Relaxed surfaces of Li2PaBr6 (P-31m)

Miller indices refer to the conventional cell with roughly a = 6.8 Å, c = 6.3 Å. A slab's termination, or an adsorbate's site, needn't be the most stable one. Unless it was free, the lattice is the bulk crystal's, which may come from another functional.

A (0001) slab with CO added as an adsorbate (12 Br, 1 C, 4 Li, 1 O and 2 Pa atoms, net moment 2 μB), relaxed in r2SCAN+rVV10 with the first 10 atoms held:
20
Lattice="6.7916 0 0 -3.3958 5.8817 0 0 0 28.1127" pbc="T T F"
Br 2.282 0.034 8.025
Br 5.621 1.959 8.025
Br 2.284 3.888 8.025
Li 3.396 1.961 9.321
Pa 0 0 9.534
Br 4.49 0 11.261
Br 1.151 1.993 11.261
Br -2.245 3.889 11.261
Li 3.396 1.961 12.806
Li 0 3.921 12.806
Br -1.147 2.024 14.361
Br 2.214 3.875 14.361
Br -1.07 5.862 14.361
Pa 3.395 5.88 15.949
Br 4.576 0.165 17.633
Br 1.249 1.826 17.644
Br 4.353 3.88 17.639
Li -0.002 3.914 17.92
C 0.009 4.008 20.161
O 0.02 4.103 21.28

A (0001) slab with CO added as an adsorbate (12 Br, 1 C, 4 Li, 1 O and 2 Pa atoms, net moment 2 μB), relaxed in r2SCAN+rVV10 with the first 10 atoms held:
20
Lattice="6.7916 0 0 -3.3958 5.8817 0 0 0 28.1127" pbc="T T F"
Br 2.282 0.034 8.025
Br 5.621 1.959 8.025
Br 2.284 3.888 8.025
Li 3.396 1.961 9.321
Pa 0 0 9.534
Br 4.49 0 11.261
Br 1.151 1.993 11.261
Br -2.245 3.889 11.261
Li 3.396 1.961 12.806
Li 0 3.921 12.806
Br -1.049 1.935 14.344
Br 2.222 3.993 14.342
Br -1.157 5.807 14.387
Li -0.016 3.919 15.968
Pa 3.382 5.869 16.26
Br 1.25 2.191 17.391
Br 4.605 3.63 17.365
Br 0.899 5.858 17.471
C -3.242 5.856 18.888
O -3.19 5.848 20.016

A (0001) slab (12 Br, 4 Li and 2 Pa atoms, net moment 2 μB), relaxed in r2SCAN+rVV10 with the first 10 atoms held:
18
Lattice="6.7916 0 0 -3.3958 5.8817 0 0 0 28.1127" pbc="T T F"
Br 2.282 0.034 8.025
Br 5.621 1.959 8.025
Br 2.284 3.888 8.025
Li 3.396 1.961 9.321
Pa 0 0 9.534
Br 4.49 0 11.261
Br 1.151 1.993 11.261
Br -2.245 3.889 11.261
Li 3.396 1.961 12.806
Li 0 3.921 12.806
Br -1.12 2.039 14.375
Br 2.192 3.889 14.375
Br -1.065 5.834 14.373
Pa -3.392 5.881 16.075
Li 0.006 3.918 16.314
Br 1.121 1.98 17.598
Br -2.233 3.922 17.595
Br 1.125 5.855 17.596
